Relaxed structures: amorphous SiO2/HfO2 with an oxide layer of 75% U and 25% Sr

Each slab has the added oxide between SiO2 below and HfO2 above. Learned potentials melted, quenched and relaxed it. DFT then relaxed only its middle, for up to 12 steps.

A slab (Hf24O116Si24Sr2U6), relaxed in r2SCAN:
172
Lattice="10.5 0 0 0 10.5 0 0 0 30" pbc="T T F"
O 7.79 6.24 5.212
O 10.41 6.859 5.203
O 4.939 6.402 5.264
O 6.233 4.165 5.438
O 9.533 4.225 5.543
O 2.525 7.428 5.587
O 0.733 9.463 5.574
O 2.498 0.951 5.753
O 7.831 2.153 5.834
Si 6.339 5.727 5.768
Si 9.263 5.832 5.795
O 10.414 1.648 5.859
Si 0.988 7.881 5.923
O 5.089 1.95 5.996
Si 1.001 0.464 6.2
Si 6.422 2.822 6.305
Si 9.294 2.764 6.268
Si 3.802 6.824 6.379
Si 3.625 1.691 6.664
O 2.949 3.075 7.151
O 4.55 7.909 7.345
O 3.467 5.588 7.413
O 6.349 5.993 7.374
O 9.305 6.053 7.419
O 0.857 7.606 7.525
O 0.977 0.293 7.806
O 1.061 4.887 7.762
O 7.126 8.416 7.849
O 3.947 0.714 7.897
O 9.174 3.035 7.892
O 6.599 3.22 7.892
Si 2.572 4.368 8.025
Si 5.906 7.375 8.079
Si 0.24 6.236 8.155
O 9.079 9.995 8.538
O 6.504 0.295 8.642
Si 7.905 3.385 8.869
Si 7.565 9.588 8.868
Si 0.036 0.036 9.125
Si 4.99 0.653 9.177
O 2.829 4.123 9.598
O 7.892 4.838 9.6
O 5.627 7.081 9.62
O 0.013 6.322 9.731
O 0.016 1.314 10.044
O 0.552 9.259 10.038
O 7.885 2.317 10.082
O 5.254 1.976 10.167
O 4.41 9.982 10.152
O 7.347 8.932 10.387
Si 6.377 7.726 10.88
Si 6.582 2.341 11.072
Si 2.831 4.388 11.208
Si 7.741 5.07 11.2
Si 0.115 5.987 11.295
O 2.582 8.594 11.545
Si 0.977 8.851 11.526
O 1.287 4.914 11.567
O 7.143 6.51 11.636
Si 4.028 9.302 11.577
O 6.777 3.863 11.749
O 9.291 5.091 11.775
O 3.999 5.232 11.793
Sr 0.009 2.439 11.931
O 5.175 8.144 11.884
O 2.713 2.9 11.955
O 0.287 7.43 12.004
O 6.855 1.253 12.201
O 0.561 10.031 12.588
O 4.149 10.252 12.849
Si 3.044 2.523 13.513
Sr 4.879 6.222 13.633
O 1.936 1.377 13.817
O 4.598 2.141 13.8
O 6.849 9.473 13.831
U 5.871 0.49 13.943
Si 0.914 0.127 14.083
O 2.727 3.762 14.512
O 2.475 6.707 14.497
O 10.058 0.907 14.622
O 7.307 5.799 14.629
O 1.518 9.494 14.998
O 7.135 1.994 15.171
O 9.368 3.829 15.361
O 10.222 6.967 15.437
O 5.456 0.141 15.986
U 8.513 6.111 16.035
U 1.832 7.558 15.96
U 9.051 2.137 16.164
O 7.47 7.922 16.335
O 4.087 7.695 16.426
O 0.86 2.486 16.639
U 2.49 3.6 16.663
O 4.06 2.335 16.784
Hf 5.977 1.757 16.96
O 8.029 0.561 17.11
O 1.333 5.311 17.145
O 3.957 4.881 17.152
O 7.761 3.17 17.423
O 6.796 5.76 17.413
Hf 5.816 7.587 17.354
O 1.096 8.42 17.406
O 9.322 5.954 18.012
O 6.099 1.118 18.847
O 2.234 1.196 18.806
O 9.78 1.161 18.799
O 6.382 8.922 18.824
O 2.407 3.707 18.95
Hf 7.775 4.799 19.045
O 9.438 9.056 19.039
U 0.885 10.362 19.05
Hf 7.796 10.45 19.034
O 5.904 3.8 19.126
Hf 0.722 5.108 19.142
O 9.607 3.83 19.163
Hf 4.175 4.933 19.19
O 5.205 6.658 19.243
O 2.461 9.235 19.274
O 2.619 6.187 19.581
O 7.724 6.545 20.274
O 0.361 6.576 20.429
O 7.878 1.258 20.583
Hf 5.964 2.328 20.566
Hf 2.522 2.373 20.598
Hf 9.574 2.462 20.63
Hf 2.332 7.82 20.641
Hf 9.315 7.785 20.608
Hf 6.029 7.918 20.563
O 0.768 1.211 20.83
O 4.225 1.407 20.807
O 0.796 3.824 21.03
O 7.752 3.779 20.991
O 4.115 3.956 21.027
O 4.204 8.58 21.102
O 0.642 9.021 21.059
O 7.683 9.103 21.067
O 2.458 2.625 22.712
O 5.956 2.624 22.712
O 9.457 2.624 22.714
O 2.455 7.874 22.714
O 5.957 7.874 22.716
O 9.457 7.874 22.716
O 2.461 5.15 22.906
O 5.957 5.149 22.909
O 9.458 5.148 22.912
O 2.458 10.4 22.908
O 5.96 10.399 22.908
O 9.457 10.398 22.913
Hf 0.709 4.036 23.197
Hf 4.208 4.035 23.197
Hf 7.706 4.036 23.197
Hf 0.708 9.285 23.2
Hf 4.208 9.286 23.197
Hf 7.707 9.285 23.202
Hf 2.459 1.372 24.295
Hf 5.958 1.37 24.296
Hf 9.458 1.371 24.297
Hf 2.459 6.62 24.296
Hf 5.957 6.62 24.298
Hf 9.459 6.62 24.298
O 0.708 0.223 24.723
O 4.209 0.223 24.722
O 7.707 0.223 24.727
O 0.708 2.662 24.667
O 4.207 2.663 24.669
O 7.704 2.662 24.668
O 0.711 5.47 24.721
O 4.208 5.473 24.725
O 7.706 5.473 24.722
O 0.708 7.91 24.67
O 4.204 7.913 24.668
O 7.707 7.913 24.673

A slab (Hf24O116Si24Sr2U6), relaxed in r2SCAN:
172
Lattice="10.5 0 0 0 10.5 0 0 0 30" pbc="T T F"
O 7.074 5.351 5.189
O 8.519 3.264 5.26
O 4.987 6.878 5.349
O 9.658 9.838 5.381
O 0.181 1.954 5.529
O 0.359 4.674 5.541
O 5.812 2.971 5.627
O 2.232 6.563 5.619
O 10.15 7.222 5.552
O 7.643 7.976 5.63
O 3.707 4.437 5.664
Si 6.57 6.749 5.839
Si 7.146 3.866 5.858
Si 9.993 3.36 5.952
Si 3.713 6.039 6.012
Si 0.732 6.16 6.12
Si 9.18 8.419 6.056
Si 0.029 0.477 6.18
O 3.584 1.677 6.272
Si 4.358 3.107 6.361
O 1.559 10.446 6.388
Si 2.772 0.63 7.231
O 6.54 6.491 7.428
O 7.267 3.893 7.482
O 9.779 0.637 7.625
O 9.819 3.483 7.563
O 3.912 6.239 7.616
O 9.44 8.628 7.675
O 0.684 6.24 7.75
O 3.672 9.899 7.832
O 4.418 3.445 7.931
Si 8.556 4.02 8.437
Si 5.299 6.483 8.44
O 2.139 1.494 8.459
Si 9.726 9.904 8.701
O 8.817 5.601 8.76
Si 10.283 6.242 9.105
O 5.251 7.972 9.085
Si 4.194 9.207 9.229
Si 4.439 3.874 9.454
O 0.64 10.13 9.522
O 5.359 5.272 9.571
O 8.448 10.06 9.718
O 8.321 3.219 9.781
O 2.914 4.207 9.79
Si 1.477 0.998 9.854
O 10.211 7.686 9.875
O 4.984 10.401 10.006
O 0.519 5.229 10.137
O 2.973 8.585 10.099
O 4.84 2.582 10.363
O 0.47 2.059 10.504
Si 1.92 4.895 10.834
O 2.757 0.91 10.891
Si 4.383 1.111 10.893
O 2.678 6.216 11.335
Si 8.299 10.401 11.319
Si 8.172 3.089 11.412
Si 2.63 7.826 11.508
Si 10.079 8.04 11.503
O 8.209 1.462 11.608
O 9.613 9.611 11.908
Si 0.442 2.704 12.016
O 1.689 3.814 12.035
O 6.965 3.922 11.96
O 1.133 8.219 12.011
O 9.575 3.529 12.138
Sr 6.932 6.221 12.108
O 9.098 7.002 12.115
O 6.989 9.86 12.143
O 4.881 0.981 12.442
O 3.714 8.169 12.619
O 0.825 1.625 13.121
Si 6.069 0.133 13.282
Sr 2.975 2.393 13.941
O 2.466 10.426 14.138
O 5.44 9.497 14.222
O 6.731 1.192 14.323
O 7.453 6.469 14.441
U 0.496 9.996 14.381
Hf 3.626 8.713 14.546
O 1.932 4.705 14.708
O 1.557 8.172 14.78
O 9.504 8.896 14.774
O 9.71 0.921 15.085
O 3.774 6.901 15.411
O 4.313 1.201 15.756
O 10.112 6.177 15.766
U 1.689 6.092 15.888
U 8.219 7.159 15.945
U 6.239 1.308 16.437
O 1.248 0.34 16.462
O 6.271 7.422 16.721
O 3.855 9.102 16.738
O 7.736 5.064 16.932
Hf 9.975 1.387 16.982
O 7.129 10.134 17.002
O 8.028 2.165 17.111
O 5.65 3.189 17.062
O 3.709 5.202 17.159
Hf 3.128 0.383 17.282
O 1.804 7.212 17.35
Hf 4.463 7.214 17.382
O 0.203 3.125 17.482
O 8.813 7.973 17.533
O 2.94 2.488 17.702
O 9.585 0 18.395
O 5.06 0.79 18.367
U 4.119 3.809 18.543
U 7.682 4.062 18.501
O 5.697 5.376 18.781
O 9.479 5.45 18.93
Hf 7.689 9.382 18.89
O 2.15 10.4 18.981
O 2.189 4.801 19.142
Hf 0.352 3.882 19.32
O 3.836 7.219 19.41
O 6.334 8.085 19.473
Hf 0.404 9.381 19.461
O 6.267 3.01 19.639
O 8.868 3.059 19.607
O 0.901 7.559 20.086
O 9.077 8.491 20.085
O 3.838 2.529 20.223
O 7.224 0.115 20.4
Hf 5.594 1.21 20.391
O 0.976 2.467 20.423
Hf 2.403 6.279 20.488
Hf 5.731 6.514 20.476
Hf 2.336 1.13 20.633
Hf 9.472 6.582 20.56
O 7.583 5.675 20.853
O 4.099 0.039 21.072
O 0.525 5.246 21.057
O 4.136 5.297 21.068
O 0.719 10.328 21.081
O 2.339 1.229 22.676
O 5.844 1.226 22.675
O 9.342 1.229 22.679
O 2.339 6.48 22.677
O 5.844 6.476 22.672
O 9.345 6.477 22.673
O 5.842 3.949 22.866
O 9.343 3.949 22.874
O 2.342 3.95 22.872
O 2.341 9.201 22.874
O 5.843 9.198 22.869
O 9.341 9.2 22.869
Hf 0.593 5.065 23.161
Hf 4.092 5.064 23.157
Hf 7.593 5.063 23.155
Hf 0.59 10.316 23.161
Hf 4.093 10.313 23.158
Hf 7.592 10.315 23.159
Hf 2.342 2.477 24.261
Hf 5.842 2.478 24.258
Hf 9.341 2.478 24.265
Hf 2.341 7.728 24.262
Hf 5.843 7.726 24.258
Hf 9.341 7.727 24.259
O 0.592 1.183 24.636
O 4.091 1.181 24.63
O 7.593 1.183 24.635
O 0.59 6.433 24.635
O 4.094 6.43 24.631
O 7.593 6.432 24.628
O 0.592 3.626 24.688
O 4.093 3.623 24.684
O 7.588 3.626 24.685
O 0.589 8.875 24.686
O 4.093 8.873 24.685
O 7.591 8.874 24.686

A slab (Hf24O116Si24Sr2U6), relaxed in r2SCAN:
172
Lattice="10.5 0 0 0 10.5 0 0 0 30" pbc="T T F"
O 1.726 0.815 5.184
O 8.563 4.352 5.238
O 8.873 7.211 5.317
O 9.904 9.843 5.305
O 4.494 1.259 5.383
O 7.326 1.817 5.508
O 9.898 2.016 5.542
O 2.766 3.223 5.565
Si 0.227 0.651 5.846
O 5.592 3.574 5.789
O 6.58 5.995 5.846
Si 2.967 1.622 5.876
Si 8.563 2.838 5.923
Si 8.208 5.837 5.894
Si 5.797 2.002 6.051
O 1.761 5.754 6.07
Si 9.53 8.482 6.133
Si 2.728 4.519 6.519
Si 5.654 4.928 6.655
O 0.451 7.987 6.687
O 4.114 5.325 6.78
Si 1.43 6.865 7.221
O 8.553 8.902 7.346
O 0.432 0.506 7.462
O 2.876 1.287 7.47
O 8.455 3.114 7.537
O 8.64 5.703 7.465
O 5.712 1.647 7.622
O 2.188 3.916 7.934
O 2.737 7.598 7.851
O 4.383 9.762 8.005
O 6.353 4.644 8.101
Si 7.969 4.474 8.311
Si 1.719 0.686 8.445
O 0.811 6.047 8.473
Si 5.349 0.417 8.618
Si 3.37 8.754 8.797
Si 8.082 9.222 8.844
O 6.681 10.021 8.764
O 2.115 9.749 9.109
Si 1.548 4.792 9.168
O 9.141 10.338 9.392
O 1.595 1.611 9.738
O 8.193 7.946 9.793
O 8.167 4.269 9.897
O 4.758 1.097 10.014
O 2.708 5.563 10.002
O 4.272 8.216 10.071
O 0.645 3.885 10.195
O 7.577 1.705 10.554
Si 8.736 0.614 10.736
Si 0.814 2.4 10.891
O 5.829 3.387 10.941
Si 7.43 3.274 10.966
O 3.405 3.374 11.009
Si 4.635 2.312 11.112
O 9.976 1.516 11.19
Si 3.32 4.966 11.351
Si 8.371 8.254 11.381
O 8.175 9.877 11.678
O 4.547 5.821 11.909
O 7.078 7.431 11.926
O 9.839 7.85 11.904
U 5.076 7.908 12.074
O 1.355 2.37 12.423
O 7.925 3.595 12.455
O 2.1 5.121 12.491
O 3.417 8.566 12.533
O 4.46 1.692 12.615
O 9.834 5.242 13.415
Si 10.251 8.319 13.426
O 0.51 9.793 13.378
O 9.206 1.589 13.832
O 5.686 8.181 13.956
U 0.495 1.292 14.125
O 0.911 7.376 14.057
Si 3.966 2.024 14.151
O 8.838 8.284 14.202
U 1.499 5.256 14.327
U 8.633 4.143 14.364
O 6.59 5.489 14.376
O 2.629 1.07 14.512
O 3.619 3.603 14.481
O 3.396 6.35 14.711
O 0.323 3.271 14.838
Sr 2.772 8.891 14.789
O 5.213 1.57 15.086
Hf 7.421 7.273 15.234
U 4.841 5.245 15.638
O 7.862 3.065 15.694
O 8.631 5.765 15.805
O 10.306 10.476 15.899
O 1.011 5.487 16.016
O 5.786 6.864 16.392
Hf 6.188 1.947 16.76
O 5.811 3.924 16.772
O 8.287 8.611 16.855
Si 9.093 10.063 16.862
O 7.978 0.78 17.006
O 3.257 8.338 17.111
O 3.499 5.079 17.188
O 4.574 1.414 17.806
Sr 8.537 4.687 18.071
O 9.629 10.003 18.487
O 7.012 2.61 18.731
O 9.841 2.629 18.706
O 7.012 6.581 18.849
O 9.628 6.727 18.756
O 1.755 10.107 18.814
O 1.65 6.381 18.858
U 2.811 8.195 18.904
O 2.208 2.923 19.01
Hf 8.285 8.148 19.048
Hf 8.48 1.224 19.141
Hf 3.01 4.82 19.09
O 7.144 9.979 19.072
Hf 3.2 1.111 19.193
O 4.203 9.621 19.556
O 4.117 6.751 19.654
O 4.772 4.391 19.926
Hf 0.515 2.945 20.345
O 9.886 4.62 20.443
Hf 5.933 6.248 20.405
Hf 0.248 6.377 20.388
Hf 6.012 2.948 20.467
Hf 0.428 10.002 20.452
Hf 5.879 10.102 20.515
O 4.668 1.407 20.554
O 9.707 8.357 20.632
O 9.823 1.128 20.706
O 1.875 8.253 20.794
O 1.875 1.13 20.916
O 7.211 1.226 20.937
O 1.883 4.735 20.886
O 6.815 8.167 20.881
O 7.09 4.652 20.957
O 0.692 2.941 22.564
O 5.942 2.941 22.57
O 0.69 6.443 22.566
O 5.94 6.444 22.571
O 0.69 9.941 22.565
O 5.939 9.942 22.571
O 3.221 2.942 22.764
O 8.469 2.943 22.768
O 3.219 6.442 22.765
O 8.467 6.445 22.768
O 3.218 9.943 22.765
O 8.467 9.943 22.768
Hf 2.107 1.193 23.048
Hf 2.108 4.69 23.049
Hf 2.106 8.192 23.049
Hf 7.356 1.193 23.056
Hf 7.358 4.693 23.055
Hf 7.354 8.194 23.058
Hf 4.693 2.941 24.155
Hf 9.945 2.942 24.152
Hf 4.69 6.441 24.155
Hf 9.943 6.443 24.152
Hf 4.69 9.942 24.155
Hf 9.943 9.942 24.152
O 0.738 1.193 24.52
O 5.987 1.192 24.528
O 0.739 4.69 24.52
O 5.987 4.691 24.525
O 0.738 8.193 24.523
O 5.986 8.192 24.53
O 3.546 1.193 24.578
O 8.798 1.193 24.581
O 3.547 4.692 24.579
O 8.799 4.695 24.58
O 3.545 8.192 24.577
O 8.798 8.194 24.581

A slab (Hf24O116Si24Sr2U6), relaxed in r2SCAN:
172
Lattice="10.5 0 0 0 10.5 0 0 0 30" pbc="T T F"
O 9.453 1.031 5.274
O 2.692 1.472 5.286
O 0.976 9.902 5.266
O 3.265 4.152 5.508
O 4.354 6.725 5.532
O 9.105 8.671 5.472
O 3.424 9.337 5.459
O 8.498 3.562 5.655
Si 9.963 10.041 5.785
O 0.69 3.065 5.904
O 5.934 4.643 5.944
Si 2.359 10.477 5.881
Si 2.338 2.895 6.036
O 8.193 6.123 5.999
Si 9.647 2.476 6.069
Si 4.397 5.188 6.147
Si 4.208 8.184 6.279
Si 7.524 4.675 6.384
Si 8.807 7.499 6.606
O 5.645 8.907 6.557
O 9.979 10.101 7.407
O 2.252 0.192 7.513
O 10.143 7.243 7.469
O 9.347 2.107 7.632
O 2.799 2.696 7.593
O 3.351 7.867 7.632
O 3.961 5.355 7.715
O 7.769 8.031 7.712
Si 6.704 9.219 7.742
O 7.481 0.161 7.759
O 7.533 4.379 7.97
Si 9.003 0.622 8.189
Si 2.952 1.328 8.457
Si 3.072 6.487 8.467
O 1.5 6.109 8.601
O 4.458 0.77 8.721
Si 10.489 6.612 8.888
O 9.771 5.198 9.049
O 5.915 9.148 9.148
Si 7.217 3.695 9.394
O 6.643 2.175 9.584
O 9.297 0.554 9.755
Si 4.84 10.14 9.834
O 3.722 6.64 9.931
O 2.437 1.62 9.961
O 6.052 4.619 10.051
O 9.995 7.495 10.178
O 8.566 3.478 10.298
O 0.892 3.554 10.331
Si 9.956 4.278 10.349
O 3.613 9.228 10.39
Si 2.26 2.915 10.928
O 3.57 3.897 10.974
O 5.453 0.394 11.114
Si 6.437 1.661 11.139
Si 3.936 7.776 11.051
Si 9.094 0.375 11.347
Si 5.141 4.233 11.351
Si 9.237 7.771 11.624
O 5.462 7.858 11.582
O 8.813 9.32 11.641
O 9.962 5.132 11.712
O 7.81 1.212 11.842
O 5.751 2.859 11.982
O 10.401 0.9 12.118
O 7.855 6.924 12.063
O 2.991 7.308 12.283
O 5.453 5.425 12.397
O 1.982 2.446 12.461
Si 6.259 6.85 12.569
O 10.27 7.496 12.851
O 1.706 9.534 12.941
Si 0.644 1.872 13.17
O 10.082 3.027 13.631
U 9.661 5.304 13.755
U 1.836 7.988 13.848
O 7.888 4.804 13.935
O 6.03 7.289 14.122
O 1.149 5.747 14.172
O 3.938 9.173 14.501
O 0.969 1.274 14.668
O 8.786 0.4 14.871
O 8.815 7.077 15.286
O 0.533 8.756 15.294
O 2.918 7.018 15.545
O 9.948 4.708 15.7
U 9.611 1.918 15.764
U 4.921 8.203 15.762
O 2.738 3.868 15.938
U 9.119 8.876 15.987
O 7.23 9.017 16.169
O 8.028 2.733 16.374
U 1.561 5.192 16.373
Sr 2.678 1.215 16.53
Sr 7.58 5.176 16.495
O 5.536 6.746 16.901
O 4.685 9.979 16.89
O 0.446 2.921 17.001
O 0.536 6.638 16.968
O 10.112 10.475 16.961
O 9.2 8.364 18.448
O 3.973 1.596 18.607
O 6.576 4.833 18.74
O 1.386 4.928 18.667
O 4.067 4.877 18.721
O 9.33 4.945 18.68
O 3.945 8.254 18.681
O 1.344 1.28 18.758
O 6.457 1.427 18.815
O 9.296 1.501 18.81
O 6.436 8.448 18.83
O 1.19 8.476 18.874
Hf 5.217 10.171 18.903
Hf 10.453 3.161 19.078
Hf 5.192 6.663 19.082
Hf 10.481 6.726 19.067
Hf 10.471 10.191 19.051
Hf 5.221 3.165 19.194
Hf 7.83 8.444 20.248
Hf 2.646 1.401 20.279
Hf 7.86 1.413 20.276
Hf 2.683 4.911 20.291
Hf 7.921 4.936 20.278
Hf 2.642 8.411 20.262
O 3.783 10.176 20.346
O 9.013 10.114 20.444
O 9.001 3.22 20.547
O 9.01 6.733 20.47
O 3.798 3.163 20.617
O 3.768 6.633 20.574
O 1.253 3.174 20.668
O 1.239 6.609 20.692
O 6.489 6.634 20.703
O 6.502 10.179 20.719
O 6.5 3.176 20.757
O 1.262 10.206 20.76
O 2.397 1.42 22.401
O 7.647 1.419 22.402
O 2.396 4.914 22.399
O 7.646 4.916 22.404
O 2.395 8.419 22.396
O 7.644 8.417 22.401
O 5.119 1.415 22.59
O 10.369 1.422 22.597
O 5.118 4.912 22.595
O 10.367 4.918 22.595
O 5.117 8.413 22.593
O 10.367 8.419 22.597
Hf 0.986 3.17 22.885
Hf 6.236 3.164 22.884
Hf 0.981 6.668 22.88
Hf 6.232 6.663 22.884
Hf 0.983 10.17 22.883
Hf 6.234 10.165 22.883
Hf 3.651 1.413 23.984
Hf 8.899 1.419 23.988
Hf 3.647 4.911 23.985
Hf 8.899 4.916 23.988
Hf 3.645 8.413 23.982
Hf 8.896 8.417 23.987
O 2.355 3.168 24.36
O 4.798 3.16 24.409
O 7.605 3.167 24.36
O 10.047 3.17 24.413
O 2.351 6.669 24.352
O 4.792 6.662 24.408
O 7.601 6.67 24.359
O 10.043 6.666 24.409
O 2.353 10.165 24.356
O 4.795 10.164 24.406
O 7.602 10.167 24.359
O 10.044 10.169 24.408

A slab (Hf24O116Si24Sr2U6), relaxed in r2SCAN:
172
Lattice="10.5 0 0 0 10.5 0 0 0 30" pbc="T T F"
O 9.097 1.572 5.186
O 8.231 4.339 5.274
O 7.171 6.848 5.276
O 8.261 9.441 5.332
O 0.413 10.182 5.575
Si 9.341 0.075 5.837
O 5.529 4.785 5.946
O 3.192 10.084 5.927
Si 8.939 3.014 5.978
Si 7.1 5.345 5.956
Si 7.196 8.347 5.964
O 5.653 8.899 5.982
O 5.599 0.946 6.16
O 2.897 3.779 6.399
O 10.487 3.394 6.489
Si 4.717 10.113 6.547
Si 1.708 10.411 6.559
O 1.726 1.472 6.997
O 7.702 2.66 7.002
Si 4.393 4.19 7.005
Si 1.526 3.075 7.063
Si 6.295 1.896 7.298
O 9.164 0.213 7.455
O 7.541 5.536 7.516
O 7.702 8.119 7.493
O 5.116 2.912 7.701
O 1.435 9.415 7.815
O 4.138 5.215 8.238
O 4.487 10.1 8.156
O 6.744 0.899 8.49
Si 7.386 6.855 8.46
O 1.603 3.578 8.596
Si 8.28 0.438 8.775
O 5.848 6.997 8.959
O 1.658 7.132 9.22
Si 1.665 8.752 9.253
Si 4.956 5.769 9.466
O 9.046 1.516 9.701
O 8.177 9.6 9.67
Si 4.462 9.87 9.737
O 8.328 6.682 9.776
O 5.976 4.599 9.852
O 3.146 8.971 9.862
Si 1.559 3.649 10.224
O 5.708 9.094 10.356
O 0.691 9.229 10.483
O 3.879 6.173 10.604
Si 2.269 6.487 10.595
O 4.209 0.63 10.727
O 3.019 3.171 10.786
O 1.417 5.154 10.768
O 0.281 2.908 10.892
Si 7.176 9.41 10.929
Si 9.232 2.432 11.015
O 8.059 3.546 10.954
Si 6.673 4.294 11.266
Si 8.267 6.724 11.436
O 7.091 0.286 11.745
O 7.692 8.195 11.834
O 7.064 5.711 11.937
O 2.101 7.488 11.873
Si 1.334 8.94 11.977
O 5.478 3.526 12.053
Si 3.872 3.312 12.173
O 9.648 6.434 12.19
Si 3.766 0.374 12.281
O 2.305 10.185 12.323
O 9.002 1.795 12.5
O 3.672 1.876 12.954
Si 7.795 0.836 13.092
O 3.157 4.316 13.218
O 0.354 8.829 13.24
O 4.761 10.073 13.222
O 8.647 10.136 13.794
O 1.145 1.796 14.108
O 6.723 1.337 14.157
Sr 4.059 6.66 14.276
U 10.196 6.487 14.387
O 1.513 6.678 14.538
O 8.462 6.064 14.575
O 5.711 4.752 14.813
U 2.216 3.079 14.896
U 10.333 10.198 14.904
Hf 5.125 0.337 15.086
O 0.316 4.246 15.102
O 9.783 8.35 15.585
O 4.381 9.006 15.554
O 3.502 1.43 15.791
O 3.032 4.403 15.986
O 1.35 10.143 16.087
O 9.149 0.552 16.238
O 5.999 2.502 16.506
U 6.476 4.478 16.513
O 6.386 10.191 16.56
O 4.664 6.561 16.653
O 1.169 2.475 16.834
O 8.448 3.196 16.817
O 10.119 6.015 16.765
U 10.279 4.123 17.171
Hf 7.476 1.242 17.283
O 7.482 5.838 17.257
Hf 4.889 8.49 17.413
Hf 2.396 0.925 17.552
Sr 8.876 7.893 17.823
Hf 3.39 5.584 17.94
O 4.957 4.434 18.226
O 1.523 4.81 18.21
O 3.796 10.078 18.25
O 3.374 7.515 18.644
O 6.469 8.115 18.584
O 1.051 0.138 18.857
O 8.742 0.88 18.851
O 6.123 0.981 18.916
O 0.645 7.752 18.869
O 3.135 1.979 19.09
O 9.928 3.893 19.202
O 7.096 3.994 19.539
U 1.866 8.613 19.883
Hf 4.387 0.708 19.996
O 3.29 4.994 20.014
Hf 10.246 0.862 20.244
Hf 5.245 4.288 20.225
O 8.335 6.38 20.206
Hf 1.423 4.282 20.303
Hf 7.331 0.684 20.515
Hf 7.011 7.788 20.497
O 8.275 9.447 20.491
Hf 8.596 4.388 20.671
O 3.087 9.687 20.773
O 0.763 2.458 20.916
O 5.712 9.752 20.935
O 8.631 2.223 20.991
O 5.342 2.349 20.97
O 0.345 5.697 20.985
O 5.717 6.088 20.967
O 0.353 9.567 20.988
O 1.768 0.75 22.597
O 7.02 0.757 22.604
O 7.02 4.248 22.604
O 1.77 4.254 22.598
O 1.769 7.752 22.602
O 7.019 7.752 22.603
O 4.492 0.753 22.793
O 9.741 0.751 22.793
O 4.492 4.251 22.797
O 9.742 4.253 22.795
O 4.493 7.751 22.797
O 9.741 7.752 22.796
Hf 0.356 2.502 23.079
Hf 5.609 2.502 23.089
Hf 0.357 6.003 23.085
Hf 5.606 6.001 23.087
Hf 0.357 9.502 23.083
Hf 5.607 9.503 23.084
Hf 3.02 0.75 24.183
Hf 8.273 0.751 24.187
Hf 3.02 4.25 24.185
Hf 8.272 4.251 24.188
Hf 3.021 7.75 24.186
Hf 8.271 7.751 24.187
O 1.726 2.503 24.552
O 4.168 2.499 24.611
O 6.977 2.505 24.567
O 9.42 2.501 24.608
O 1.726 6.002 24.56
O 4.168 6 24.611
O 6.977 6.003 24.559
O 9.419 6.002 24.611
O 1.726 9.506 24.558
O 4.167 9.501 24.608
O 6.977 9.505 24.558
O 9.419 9.502 24.611
